Relaxed structures: Al0.1875Ga0.8125As0.75P0.25/Al0.25Ga0.75As on GaAs(001)

Each layer is strained to the substrate's lattice, and an alloy is one quasirandom cell.

A superlattice of the two layers (Al12As42Ga36P6), relaxed in r2SCAN:
96
Lattice="7.9917 0 0 0 7.9917 0 0 0 33.6256" pbc="T T T"
Ga 7.948 0.01 0.728
Ga 3.997 3.999 0.675
Ga 7.991 3.989 0.692
Ga 4.04 7.99 0.707
As 2.008 0.012 2.099
P 5.983 0.012 2.08
As 2.007 3.983 2.103
As 5.985 3.986 2.084
Ga 5.989 6.04 3.419
Al 2.048 1.994 3.536
Al 5.948 1.953 3.466
Ga 2.001 5.996 3.49
P 4.024 1.99 4.868
As 7.969 1.99 4.853
As 4.022 6 4.865
As 7.964 6.002 4.859
Ga 4.046 0.04 6.242
Ga 4.052 3.954 6.234
Ga 7.942 0.002 6.273
Ga 7.934 3.994 6.257
As 2.004 0.009 7.614
P 5.988 0.006 7.618
As 2.002 3.989 7.612
P 5.989 3.989 7.615
Ga 5.994 1.998 8.942
Ga 5.988 5.993 8.931
Al 1.996 1.993 9.024
Ga 2.003 6.001 9.009
As 4.019 1.991 10.387
As 7.967 1.99 10.39
As 4.02 6 10.383
As 7.967 6.001 10.388
Ga 7.934 0.004 11.824
Ga 4.012 4 11.779
Ga 7.976 3.992 11.79
Ga 4.053 7.988 11.808
As 2.006 0.011 13.175
P 5.985 0.009 13.199
As 2.007 3.983 13.179
As 5.986 3.989 13.207
Ga 5.993 6.041 14.544
Al 2.047 1.995 14.612
Al 5.947 1.953 14.586
Ga 2 5.995 14.563
P 4.004 1.988 15.965
As 7.986 1.987 15.955
As 4.002 6.002 15.965
As 7.987 6.007 15.966
Ga 3.997 0.041 17.347
Ga 4.007 3.953 17.329
Al 0.005 0.008 17.382
Ga 7.983 3.993 17.358
As 2.007 0.008 18.777
As 5.988 0.008 18.776
As 2.007 3.988 18.755
As 5.987 3.987 18.772
Al 2.001 2.002 20.184
Ga 5.992 1.998 20.198
Al 2.01 5.989 20.168
Ga 5.982 5.993 20.181
As 0.005 1.999 21.599
As 3.992 2.001 21.603
As 0.003 5.992 21.579
As 3.993 5.991 21.598
Ga 3.999 3.998 23.015
Ga 7.989 4 23.009
Ga 3.998 7.989 23.013
Ga 7.989 7.986 23.007
As 1.996 0.001 24.425
As 1.998 3.995 24.424
As 5.994 3.996 24.426
As 5.995 7.99 24.427
Al 1.995 2 25.837
Ga 5.993 2 25.842
Ga 1.997 5.992 25.834
Ga 5.994 5.991 25.84
As 0.002 1.997 27.253
As 3.992 1.999 27.253
As 0 5.994 27.253
As 3.995 5.992 27.252
Al 7.99 0 28.663
Ga 0.001 3.997 28.668
Ga 3.994 3.997 28.672
Ga 3.999 7.99 28.667
As 1.996 3.997 30.098
As 5.995 3.999 30.083
As 1.993 7.99 30.076
As 5.998 7.988 30.08
Al 1.998 1.986 31.495
Ga 5.993 1.997 31.493
Al 1.993 6.006 31.501
Ga 5.997 5.994 31.503
As 3.998 1.99 32.904
As 7.989 1.989 32.907
As 3.997 6.002 32.904
As 7.99 6.005 32.926
